Relaxed crystal structures

Ca2MgWO6 (P21/c), relaxed in r2SCAN+U:
{"group": "P2_1/n", "cell": {"a": 5.405, "b": 5.557, "c": 7.705, "beta": 89.85}, "sites": [["Ca", "4e", 0.4884, 0.0507, 0.7479], ["Mg", "2a", 0, 0, 0], ["W", "2d", 0, 0, 0.5], ["O", "4e", 0.7137, 0.1952, 0.4562], ["O", "4e", 0.8082, 0.7162, 0.4509], ["O", "4e", 0.0889, 0.0279, 0.2596]]}

Ca3WO6 (R-3c), relaxed in r2SCAN+U:
{"group": "R-3c", "cell": {"a": 9.241, "c": 11.054}, "sites": [["Ca", "18e", 0.3352, 0, 0.25], ["W", "6b", 0, 0, 0], ["O", "36f", 0.1893, 0.0353, 0.0951]]}

Ca3WO6 (P-31c), relaxed in r2SCAN+U:
{"group": "P-31c", "cell": {"a": 5.69, "c": 10.139}, "sites": [["Ca", "2a", 0, 0, 0.25], ["Ca", "4f", "1/3", "2/3", 0.9478], ["W", "2c", "1/3", "2/3", 0.25], ["O", "12i", 0.6105, 0.6752, 0.1375]]}

Ca2PbWO6 (C2/c), relaxed in r2SCAN+U:
{"group": "C2/c", "cell": {"a": 9.714, "b": 9.013, "c": 6.638, "beta": 95.64}, "sites": [["Pb", "4e", 0, 0.0767, 0.25], ["Ca", "8f", 0.6512, 0.0928, 0.9224], ["W", "4c", 0.25, 0.25, 0], ["O", "8f", 0.35, 0.4378, 0.0257], ["O", "8f", 0.4115, 0.1377, 0.9377], ["O", "8f", 0.2841, 0.213, 0.2823]]}

Ca2CdWO6 (P-31c), relaxed in r2SCAN+U:
{"group": "P-31c", "cell": {"a": 5.652, "c": 10.174}, "sites": [["Cd", "2a", 0, 0, 0.25], ["Ca", "4f", "1/3", "2/3", 0.9469], ["W", "2c", "1/3", "2/3", 0.25], ["O", "12i", 0.6129, 0.679, 0.1369]]}

Ca2CdWO6 (P21/c), relaxed in r2SCAN+U:
{"group": "P2_1/n", "cell": {"a": 5.503, "b": 5.792, "c": 7.938, "beta": 89.36}, "sites": [["Ca", "4e", 0.4825, 0.0606, 0.744], ["Cd", "2a", 0, 0, 0], ["W", "2d", 0, 0, 0.5], ["O", "4e", 0.7147, 0.1759, 0.4497], ["O", "4e", 0.8333, 0.7244, 0.429], ["O", "4e", 0.1165, 0.0532, 0.2736]]}
